Relaxed surfaces of InAl4Sb5 (Imm2)

Miller indices refer to the conventional cell with roughly a = 4.5 Å, b = 22.3 Å, c = 6.3 Å. A slab's termination, or an adsorbate's site, needn't be the most stable one. Unless it was free, the lattice is the bulk crystal's, which may come from another functional.

A (010) slab (4 Al, 1 In and 5 Sb atoms), relaxed in r2SCAN+rVV10 with the first 2 atoms held:
10
Lattice="4.4015 0 0 0 6.2303 0 0 0 23.2652" pbc="T T F"
Sb 0 1.599 11.459
Al 2.201 3.11 11.52
Sb 0 1.419 6.952
Al 2.201 2.672 7.745
Al 0 0.051 9.258
Sb 2.201 4.746 9.381
Sb 2.201 4.554 13.756
In 0 0.063 13.858
Al 2.201 2.619 15.542
Sb 0 1.397 16.376

A (110) slab (24 Al, 6 In and 30 Sb atoms), relaxed in r2SCAN+rVV10:
60
Lattice="6.2303 0 0 0 22.4569 0 0 0 27.2883" pbc="T T F"
Sb 1.87 2.165 7.421
Sb 3.798 12.811 7.858
In 1.099 21.853 7.981
Sb 1.892 6.446 8.192
Sb 4.454 17.631 8.155
Al 0.577 4.127 8.597
Al 3.187 15.316 8.661
Al 2.936 19.809 8.907
Sb 4.627 21.921 9.12
Al 0.654 8.537 9.241
Sb 1.574 11.148 9.172
Al 3.237 1.726 9.652
Al 5.793 12.92 9.761
Sb 1.086 15.113 10.236
Sb 4.772 3.859 10.269
Al 3.23 6.053 10.489
Al 5.835 17.34 10.464
Sb 4.807 8.216 10.957
Sb 1.385 19.293 11.018
In 3.008 10.388 11.518
In 6.144 21.643 11.479
Sb 1.686 1.383 11.886
Sb 4.494 12.669 12.059
Al 0.138 3.498 12.398
Al 2.77 14.728 12.374
Sb 1.728 5.668 12.727
Sb 4.44 16.82 12.704
Al 2.927 18.941 13.144
Al 0.003 7.693 13.199
Sb 4.403 21.148 13.618
Sb 1.288 9.949 13.671
Al 3.118 0.948 14.089
Al 6.042 12.156 14.144
Sb 4.843 2.973 14.561
Sb 1.325 14.278 14.584
Al 3.253 5.143 14.891
Al 5.885 16.37 14.915
Sb 1.379 18.429 15.23
Sb 4.801 7.258 15.402
In 3.028 9.455 15.809
In 6.123 20.71 15.77
Sb 1.692 0.424 16.332
Sb 4.5 11.804 16.27
Al 0.115 2.587 16.8
Al 2.72 13.757 16.824
Sb 1.657 4.781 17.02
Sb 4.201 15.984 17.052
Al 2.678 18.178 17.527
Al 0.122 6.914 17.637
Al 3.77 0.103 18.048
Sb 4.689 19.95 18.117
Sb 1.512 9.176 18.168
Al 6.051 11.288 18.382
Al 0.072 15.781 18.627
Al 3.692 4.513 18.691
Sb 5.007 2.195 19.096
Sb 1.339 13.466 19.134
In 4.214 9.245 19.308
Sb 0.683 18.287 19.431
Sb 4.985 6.476 19.867
